Relaxed structures: Cd0.3125Mg0.6875Te/In0.8125Al0.1875Sb on Cd0.3125Mg0.6875Te(110)

Each layer is strained to the substrate's lattice, and an alloy is one quasirandom cell.

Bulk In0.8125Al0.1875Sb, strained in its (110) plane (3 Al, 13 In and 16 Sb atoms), relaxed in r2SCAN+rVV10:
32
Lattice="9.1585 0 0 0 12.952 0 0 0 9.109" pbc="T T T"
In 4.593 0.02 1.12
In 9.144 0.022 1.117
Sb 2.296 4.836 1.14
Sb 6.856 4.759 1.052
In 4.597 6.449 1.127
In 9.137 6.449 1.124
Sb 2.298 11.336 1.131
Sb 6.859 11.312 1.139
Sb 0.001 1.645 3.423
In 6.837 3.238 3.446
Sb 9.151 8.098 3.425
Sb 4.581 1.545 3.501
In 2.324 3.235 3.451
Sb 4.59 7.996 3.504
In 2.324 9.711 3.451
In 6.837 9.706 3.45
Al 4.594 0.023 5.711
In 9.146 0.02 5.711
Sb 2.376 4.937 5.695
Al 4.596 6.449 5.708
In 9.14 6.449 5.706
Sb 2.378 11.437 5.704
Sb 6.782 11.415 5.693
Sb 6.782 4.859 5.778
Sb 4.665 1.623 7.884
In 2.319 3.231 7.938
Al 6.837 3.236 7.938
Sb 4.579 8.019 7.884
In 2.324 9.715 7.938
In 6.835 9.711 7.936
Sb 9.071 1.723 7.957
Sb 0 8.122 7.96

A superlattice of the two layers (6 Al, 10 Cd, 26 In, 22 Mg, 32 Sb and 32 Te atoms), relaxed in r2SCAN:
128
Lattice="9.1585 0 0 0 12.952 0 0 0 36.5369" pbc="T T T"
Cd 9.129 0.045 1.055
Cd 4.604 0.052 1.057
Te 6.854 4.721 1.072
Mg 4.579 6.398 1.128
Te 2.294 11.325 1.148
Te 2.291 4.793 1.206
Mg 9.148 6.394 1.153
Te 6.861 11.267 1.198
Mg 6.861 3.136 3.424
Te 4.615 7.973 3.425
Cd 2.285 9.605 3.407
Mg 6.87 9.61 3.439
Te 4.577 1.56 3.481
Te 9.156 1.576 3.461
Mg 2.292 3.139 3.466
Te 9.12 7.969 3.454
Te 2.29 4.822 5.685
Te 6.866 4.785 5.684
Mg 4.587 6.397 5.725
Mg 9.148 6.39 5.745
Te 2.315 11.23 5.735
Te 6.83 11.209 5.716
Cd 9.146 12.845 5.73
Mg 4.58 12.855 5.714
Te 4.612 1.54 7.97
Te 9.125 1.571 8.007
Cd 2.299 3.174 7.993
Mg 6.858 3.186 7.976
Te 4.581 7.998 8.007
Te 9.153 8.004 8.015
Mg 2.29 9.593 7.987
Mg 6.865 9.605 7.992
Te 2.292 11.222 10.246
Te 2.292 4.806 10.311
Te 6.867 4.773 10.269
Mg 4.588 6.387 10.285
Mg 9.15 6.384 10.287
Te 6.868 11.194 10.277
Cd 4.589 12.877 10.297
Cd 9.151 12.868 10.3
Te 4.582 1.558 12.614
Te 9.156 1.585 12.583
Mg 2.299 3.154 12.553
Mg 6.86 3.166 12.552
Te 4.619 7.964 12.585
Te 9.124 7.973 12.58
Cd 2.295 9.593 12.557
Mg 6.869 9.608 12.557
Te 2.293 4.792 14.799
Te 6.868 4.761 14.842
Te 6.83 11.221 14.818
Mg 4.585 6.363 14.873
Mg 9.155 6.356 14.853
Te 2.319 11.238 14.861
Cd 9.15 12.844 14.858
Mg 4.58 12.861 14.865
Te 4.595 1.544 17.141
Mg 6.865 3.174 17.138
Te 4.583 8.028 17.136
Te 9.155 8.017 17.11
Mg 2.285 9.628 17.134
Mg 6.874 9.639 17.11
Te 9.145 1.558 17.157
Cd 2.294 3.236 17.182
Sb 6.869 11.306 19.35
Sb 6.867 4.844 19.391
Sb 2.296 4.893 19.41
Sb 2.294 11.3 19.373
In 4.601 6.473 19.583
In 9.141 6.48 19.574
In 0.002 12.914 19.567
In 4.582 12.907 19.562
Sb 0 1.753 21.738
In 6.834 9.841 21.744
Sb 4.587 1.641 21.825
In 2.331 3.341 21.751
In 6.835 3.358 21.781
Sb 9.156 8.235 21.775
In 2.332 9.843 21.781
Sb 4.59 8.123 21.87
Al 4.599 0.131 24.045
In 9.145 0.126 24.032
Sb 2.378 5.023 24.019
Al 4.597 6.542 24.05
In 9.141 6.541 24.03
Sb 2.381 11.547 24.047
Sb 6.782 11.515 24.018
Sb 6.782 4.95 24.13
Sb 4.667 1.727 26.22
Sb 4.579 8.116 26.221
Sb 9.069 1.821 26.286
In 2.317 3.33 26.276
Al 6.839 3.337 26.29
Sb 0.002 8.211 26.291
In 2.322 9.812 26.274
In 6.839 9.807 26.265
Sb 6.857 4.857 28.513
In 4.593 0.114 28.555
In 9.143 0.116 28.551
Sb 2.297 4.93 28.593
In 4.596 6.546 28.573
In 9.139 6.548 28.575
Sb 2.298 11.431 28.578
Sb 6.86 11.405 28.585
Sb 4.582 1.637 30.938
Sb 0.003 1.733 30.864
In 2.322 3.332 30.912
In 6.841 3.331 30.905
Sb 4.59 8.098 30.945
Sb 9.153 8.195 30.88
In 2.323 9.813 30.905
In 6.84 9.807 30.907
Sb 2.373 5.061 33.146
Al 4.597 0.127 33.152
In 9.146 0.124 33.162
Sb 6.783 4.978 33.219
Al 4.598 6.576 33.162
In 9.136 6.587 33.191
Sb 2.38 11.538 33.165
Sb 6.782 11.51 33.163
Sb 4.681 1.685 35.334
In 2.319 3.25 35.298
Al 6.837 3.295 35.316
In 2.324 9.708 35.305
In 6.835 9.701 35.32
Sb 9.058 1.794 35.422
Sb 4.578 8.027 35.397
Sb 0.002 8.147 35.518
